Relaxed crystal structures

KNaV2O6 (C2/c), relaxed in PBE:
{"group": "C2/c", "cell": {"a": 10.784, "b": 10.286, "c": 5.891, "beta": 104.76}, "sites": [["K", "4e", 0, 0.1977, 0.25], ["Na", "4e", 0, 0.5953, 0.25], ["V", "8f", 0.214, 0.0839, 0.7759], ["O", "8f", 0.1269, 0.4124, 0.1513], ["O", "8f", 0.1559, 0.0125, 0.0117], ["O", "8f", 0.1537, 0.2308, 0.7158]]}

Na4WO5 (C2/c), relaxed in PBE:
{"group": "C2/c", "cell": {"a": 10.147, "b": 5.164, "c": 10.143, "beta": 90.15}, "sites": [["W", "4e", 0, 0.3149, 0.25], ["O", "4e", 0, 0.6667, 0.25], ["Na", "8f", 0.1054, 0.2232, 0.5528], ["Na", "8f", 0.3022, 0.2731, 0.1451], ["O", "8f", 0.1634, 0.2355, 0.3342], ["O", "8f", -0.0839, 0.2343, 0.4129]]}

Na4MoO5 (C2/c), relaxed in PBE:
{"group": "C2/c", "cell": {"a": 10.152, "b": 5.131, "c": 10.147, "beta": 90.13}, "sites": [["Mo", "4e", 0, 0.3171, 0.25], ["O", "4e", 0, 0.6693, 0.25], ["Na", "8f", 0.104, 0.2254, 0.5522], ["Na", "8f", 0.3017, 0.2717, 0.1464], ["O", "8f", 0.1625, 0.2367, 0.3341], ["O", "8f", -0.0838, 0.2355, 0.412]]}

Na5AlO4 (C2/c), relaxed in PBE:
{"group": "C2/c", "cell": {"a": 9.001, "b": 10.68, "c": 5.762, "beta": 96.4}, "sites": [["Al", "4e", 0, 0.2664, 0.25], ["Na", "4e", 0, 0.5353, 0.25], ["Na", "8f", 0.1549, 1.0318, 0.4061], ["Na", "8f", 0.3173, 0.2614, 0.252], ["O", "8f", 0.1275, 0.3684, 0.4268], ["O", "8f", 0.0903, 0.1585, 0.0677]]}

Na4LiAlO4 (C2/c), relaxed in PBE:
{"group": "C2/c", "cell": {"a": 8.819, "b": 10.449, "c": 5.709, "beta": 97.12}, "sites": [["Al", "4e", 0, 0.2702, 0.25], ["Li", "4e", 0, 0.5047, 0.25], ["Na", "8f", 0.1601, 0.0212, 0.3836], ["Na", "8f", 0.3255, 0.2536, 0.2589], ["O", "8f", 0.1296, 0.3818, 0.4166], ["O", "8f", 0.0845, 0.1625, 0.0597]]}

Na4TeO5 (C2/c), relaxed in PBE:
{"group": "C2/c", "cell": {"a": 10.453, "b": 4.96, "c": 10.443, "beta": 89.92}, "sites": [["Te", "4e", 0, 0.3005, 0.25], ["O", "4e", 0, 0.6822, 0.25], ["Na", "8f", 0.0982, 0.236, 0.5507], ["Na", "8f", 0.3007, 0.2588, 0.1515], ["O", "8f", 0.1613, 0.2393, 0.3364], ["O", "8f", -0.0868, 0.2431, 0.4119]]}

Na3Li2BO4 (C2/c), relaxed in PBE:
{"group": "C2/c", "cell": {"a": 8.403, "b": 10.048, "c": 4.941, "beta": 88.73}, "sites": [["B", "4e", 0, 0.2475, 0.25], ["Na", "4e", 0, 0.5289, 0.25], ["Na", "8f", 0.14, 0.071, 0.5397], ["Li", "8f", 0.2875, 0.2404, 0.2217], ["O", "8f", 0.1066, 0.3311, 0.4258], ["O", "8f", 0.1082, 0.1558, 0.0725]]}
